Relaxed surfaces of RbLiHg2Se2S2Ba2F2 (C2/m)

Miller indices refer to the conventional cell with roughly a = 6.0 Å, b = 32.4 Å, c = 6.0 Å, beta = 90.6°. A slab's termination, or an adsorbate's site, needn't be the most stable one. Unless it was free, the lattice is the bulk crystal's, which may come from another functional.

A (010) slab (4 Ba, 4 F, 4 Hg, 2 Li, 2 Rb, 4 S and 4 Se atoms), relaxed in r2SCAN+rVV10 with the first 10 atoms held:
24
Lattice="6.0238 0 0 -0.1407 6.0254 0 0 0 30.045" pbc="T T F"
Ba 1.492 1.517 12.52
Ba 4.391 4.509 12.52
F 3.012 0 14.022
F -0.07 3.013 14.012
F 0 0 14.079
F 2.942 3.013 14.089
Ba 4.504 1.517 15.581
Ba 1.379 4.509 15.581
S 1.561 1.419 17.011
S 4.322 4.606 17.011
Se 1.275 1.307 7.992
Se 4.609 4.718 7.992
Hg 3.012 0 9.371
Hg -0.07 3.013 9.376
Li 0 0 9.741
S 4.545 1.447 11.189
S 1.338 4.578 11.189
Hg 0 0 18.626
Li 3.012 0 18.592
Hg 2.942 3.013 18.624
Se 4.433 1.456 20.245
Se 1.45 4.569 20.245
Rb 1.421 1.554 21.727
Rb 4.462 4.471 21.727

A (171) slab (16 Ba, 16 F, 16 Hg, 8 Li, 8 Rb, 16 S and 16 Se atoms), relaxed in r2SCAN+rVV10:
96
Lattice="8.6201 0 0 -2.163 21.8183 0 0 0 26.7543" pbc="T T F"
F 4.292 14.34 7.982
F -0.034 14.451 8.034
Se 0.004 5.926 8.106
Li 0.005 8.455 8.05
Se 4.335 0.194 8.414
Se 4.31 5.638 8.43
Hg 0.729 20.034 8.449
Hg 4.356 20.626 8.403
S -0.157 17.849 8.53
S 4.404 18.029 8.491
Ba 4.285 11.82 8.607
Rb 2.055 2.995 8.72
Ba -0.001 11.986 8.712
Rb 6.604 2.971 8.754
Se -1.981 21.718 8.765
Ba 2.166 15.627 8.933
S 2.005 9.529 9.011
S 6.609 9.531 9.011
Ba 6.381 15.556 9.011
Hg 6.425 6.939 9.139
Hg 2.19 6.928 9.182
Li 6.546 19.201 9.343
F 2.187 13.014 9.495
F 6.406 12.989 9.506
Li 4.326 5.425 10.952
F 4.303 11.649 11.106
Hg 4.276 17.904 11.062
F -0.002 11.673 11.193
Hg -0.129 17.707 11.284
Se 4.298 2.875 11.505
Ba 4.321 9.058 11.542
S 0.115 15.138 11.528
S 4.171 15.218 11.532
Se -0.002 2.811 11.609
Ba -0.011 9.028 11.576
Rb 2.164 0.01 11.768
Rb 6.45 0.051 11.855
Se 6.425 19.054 12.049
S 2.277 6.599 12.053
S 6.347 6.578 12.068
Se 2.082 18.941 12.089
Ba 2.172 12.739 12.217
Ba 6.444 12.772 12.185
Hg 2.14 4.037 12.476
Hg 6.452 3.994 12.521
F 2.162 10.167 12.586
F 6.455 10.181 12.602
Li 2.177 16.416 12.602
Li -0.028 2.558 14.153
F -0.013 8.808 14.169
F 4.315 8.793 14.152
Hg 4.318 14.98 14.233
Hg 0.009 14.937 14.278
Ba -0.023 6.235 14.537
Ba 4.325 6.202 14.57
Se 0.068 0.033 14.666
S -0.128 12.375 14.702
S 4.422 12.397 14.687
Se 2.181 21.738 14.705
Rb 4.319 18.923 14.9
Rb -0.015 18.964 14.986
Se 2.151 16.163 15.145
S 2.035 3.836 15.226
S 6.598 3.756 15.222
Ba 2.16 9.946 15.178
Ba 6.449 9.917 15.212
Se 6.471 16.099 15.249
Hg 2.278 1.267 15.471
F 2.151 7.302 15.561
F 6.466 7.325 15.649
Hg 6.494 1.071 15.692
Li 6.444 13.55 15.802
F 4.364 5.985 17.249
F -0.037 5.96 17.259
Li 2.061 21.591 17.411
Hg -0.041 12.046 17.572
Hg 4.345 12.036 17.615
Ba 4.388 3.419 17.744
S 0.144 9.445 17.743
S 4.16 9.443 17.743
Ba -0.017 3.348 17.822
Ba 2.15 6.988 18.043
Rb 0.094 15.979 18.035
Rb 4.166 16.003 18.001
Se 1.967 19.074 17.989
Ba 6.484 7.154 18.147
S 2.306 1.125 18.224
S 6.366 0.945 18.263
Se 6.459 13.336 18.325
Se 6.435 18.78 18.34
Hg -0.743 20.759 18.305
Hg 4.25 20.167 18.352
Se 2.145 13.048 18.648
F 2.184 4.523 18.721
Li 2.144 10.52 18.704
F 6.477 4.634 18.772

A (041) slab (12 Ba, 12 F, 12 Hg, 6 Li, 6 Rb, 12 S and 12 Se atoms), relaxed in r2SCAN+rVV10 with the first 24 atoms held:
72
Lattice="6.0238 0 0 2.7306 20.1016 0 0 0 29.6854" pbc="T T F"
S 4.604 4.345 12.773
Li 3.153 6.498 12.933
Hg 6.164 6.523 12.914
Ba 4.504 19 12.992
F 3.223 1.051 13.249
Se 4.593 8.594 13.207
F 0.211 0.989 13.295
Se 7.596 13.549 13.337
Ba 1.661 3.142 13.552
Li 3.012 15.644 13.611
Hg 6.024 15.619 13.63
S 7.585 17.797 13.771
Rb 4.584 11.956 14.454
S 1.701 6.047 15.045
Hg 3.082 8.328 15.327
Ba 4.673 0.692 15.387
F 3.153 2.804 15.7
F 6.164 2.849 15.666
Se 1.572 10.437 15.668
Se 4.452 15.318 15.699
Ba 4.644 4.96 15.98
Hg 2.942 17.427 16.04
S 4.322 19.708 16.322
Rb 7.464 13.798 16.913
Se 4.408 4.961 8.047
S 4.911 0.927 8.08
Li 3.389 2.684 8.105
Se 1.629 9.835 8.139
F 5.92 17.388 8.527
Li 2.702 11.987 8.645
S 7.553 14.161 8.579
F 3.167 17.369 8.557
Hg 6.129 3.252 8.69
Ba 4.558 15.27 8.685
Ba 4.518 19.54 8.662
Hg 5.944 11.196 9.18
Rb 4.618 8.036 9.348
S 1.902 2.472 10.157
Hg 3.348 4.78 10.451
Ba 7.542 17.333 10.465
Se 4.31 12.324 10.616
Se 1.659 6.753 10.826
Hg 7.501 13.734 10.894
F 3.067 19.373 10.85
F 5.984 19.357 10.856
Ba 4.782 1.295 11.192
S 4.501 16.164 11.625
Rb 1.683 9.992 12.071
Hg 5.777 10.169 17.423
S 4.419 7.894 17.547
Ba 1.624 2.532 17.787
Li 2.828 10.135 17.888
F 3.12 4.64 18.096
F 6.062 4.585 18.122
Se 7.519 17.125 18.195
Hg 5.942 19.203 18.291
Ba 1.52 6.669 18.51
Li 2.843 19.329 18.538
S 4.658 1.227 18.639
Se 4.392 11.903 18.643
Rb 4.548 15.284 19.222
S 1.477 9.557 19.919
Ba 4.559 4.346 20.269
Hg 7.485 11.915 20.289
F 3.143 6.529 20.488
F 5.895 6.554 20.459
Ba 4.498 8.641 20.578
Se 7.562 14.299 20.633
Se 4.419 18.733 20.615
Hg 1.631 1.046 21.036
S 1.567 3.347 21.105
Rb 7.448 17.442 21.584

A (150) slab (12 Ba, 12 F, 12 Hg, 6 Li, 6 Rb, 12 S and 12 Se atoms), relaxed in r2SCAN+rVV10 with the first 28 atoms held:
72
Lattice="6.0271 0 0 0.3514 22.0345 0 0 0 28.8682" pbc="T T F"
S 1.875 9.601 12.124
Hg 0.492 11.901 12.094
S 4.926 1.283 12.347
Hg 0.633 21.017 12.377
Se 5.148 18.885 12.487
F 3.365 4.385 13.308
Ba 1.903 6.545 13.297
Ba 1.833 2.252 13.404
F 0.351 4.434 13.354
Rb 5.017 15.41 13.357
S 4.996 7.663 14.194
Se 5.007 11.932 14.228
Li 0.422 9.82 14.271
Hg 3.435 9.842 14.291
Se 2.004 16.871 14.64
Li 0.562 18.983 14.598
Hg 3.576 18.962 14.577
S 2.015 21.14 14.674
F 0.281 2.335 15.514
Ba 4.827 4.516 15.464
Rb 1.994 13.393 15.511
Ba 4.757 0.224 15.571
F 3.295 2.384 15.56
Se 1.863 9.918 16.381
S 1.734 5.486 16.521
Hg 0.351 7.786 16.491
S 5.137 19.203 16.744
Hg 0.492 16.903 16.774
Hg 4.93 3.268 7.818
Se 4.872 0.837 7.98
S 4.965 5.568 8.037
Ba 1.964 6.333 8.944
F 3.433 8.559 8.948
F 0.677 8.648 9.018
Rb 5.037 19.685 9.083
Ba 2.158 10.606 9.155
Se 5.08 16.128 9.476
S 5.257 11.878 9.707
Li 0.484 14.152 9.737
Li 0.436 1.154 9.983
Hg 3.317 1.056 10.14
Hg 3.881 14.034 10.212
Se 2.064 20.93 10.191
S 1.866 3.176 10.286
Ba 5.018 8.504 10.938
F 0.478 6.426 11.115
Rb 2.101 17.531 11.143
Ba 4.909 4.324 11.212
F 3.406 6.493 11.152
Se 1.917 14.074 11.83
Se 5.094 14.73 17.038
F 3.254 0.276 17.716
Ba 1.751 2.445 17.656
Rb 4.91 11.272 17.725
F 0.155 0.342 17.753
Ba 1.993 20.299 17.931
S 4.793 3.593 18.582
Hg 3.343 5.713 18.728
Se 4.948 7.873 18.677
Hg 3.13 14.769 18.656
Li 0.196 5.615 18.885
Li 0.501 14.652 19.131
S 1.754 16.926 19.161
Se 1.931 12.675 19.393
Ba 4.853 18.197 19.713
Rb 1.975 9.119 19.786
Ba 4.696 0.436 19.924
F 3.578 20.244 19.92
F 6.335 20.155 19.85
S 1.695 1.201 20.831
Se 1.787 5.932 20.888
Hg 1.73 3.5 21.05
